Relaxed crystal structures

LuU2Zr2C5 (R-3m), relaxed in r2SCAN:
{"group": "R-3m", "cell": {"a": 3.448, "c": 42.268}, "sites": [["Lu", "3a", 0, 0, 0], ["U", "6c", 0, 0, 0.4015], ["Zr", "6c", 0, 0, 0.1974], ["C", "3b", 0, 0, 0.5], ["C", "6c", 0, 0, 0.1017], ["C", "6c", 0, 0, 0.2971]]}

ZrTa4C5 (I4/m), relaxed in r2SCAN:
{"group": "I4/m", "cell": {"a": 7.126, "c": 4.502}, "sites": [["Zr", "2a", 0, 0, 0], ["Ta", "8h", 0.2003, 0.3997, 0], ["C", "2b", 0, 0, 0.5], ["C", "8h", 0.3054, 0.1007, 0]]}

ZrTa2WC4 (Cmmm), relaxed in r2SCAN:
{"group": "Cmmm", "cell": {"a": 8.989, "b": 6.342, "c": 3.17}, "sites": [["Zr", "2a", 0, 0, 0], ["W", "2b", 0.5, 0, 0], ["Ta", "4f", 0.25, 0.25, 0.5], ["C", "4g", 0.2548, 0, 0], ["C", "4j", 0, 0.2612, 0.5]]}

ZrTa3C4 (Pm-3m), relaxed in r2SCAN:
{"group": "Pm-3m", "cell": {"a": 4.517}, "sites": [["Zr", "1a", 0, 0, 0], ["Ta", "3c", 0, 0.5, 0.5], ["C", "1b", 0.5, 0.5, 0.5], ["C", "3d", 0.5, 0, 0]]}

ZrTa3C4 (C2/m), relaxed in r2SCAN:
{"group": "C2/m", "cell": {"a": 10.6, "b": 3.192, "c": 5.533, "beta": 100.07}, "sites": [["Zr", "2a", 0, 0, 0], ["Ta", "2d", 0, 0.5, 0.5], ["Ta", "4i", 0.7488, 0, 0.251], ["C", "4i", 0.1267, 0, 0.3829], ["C", "4i", 0.3701, 0, 0.131]]}
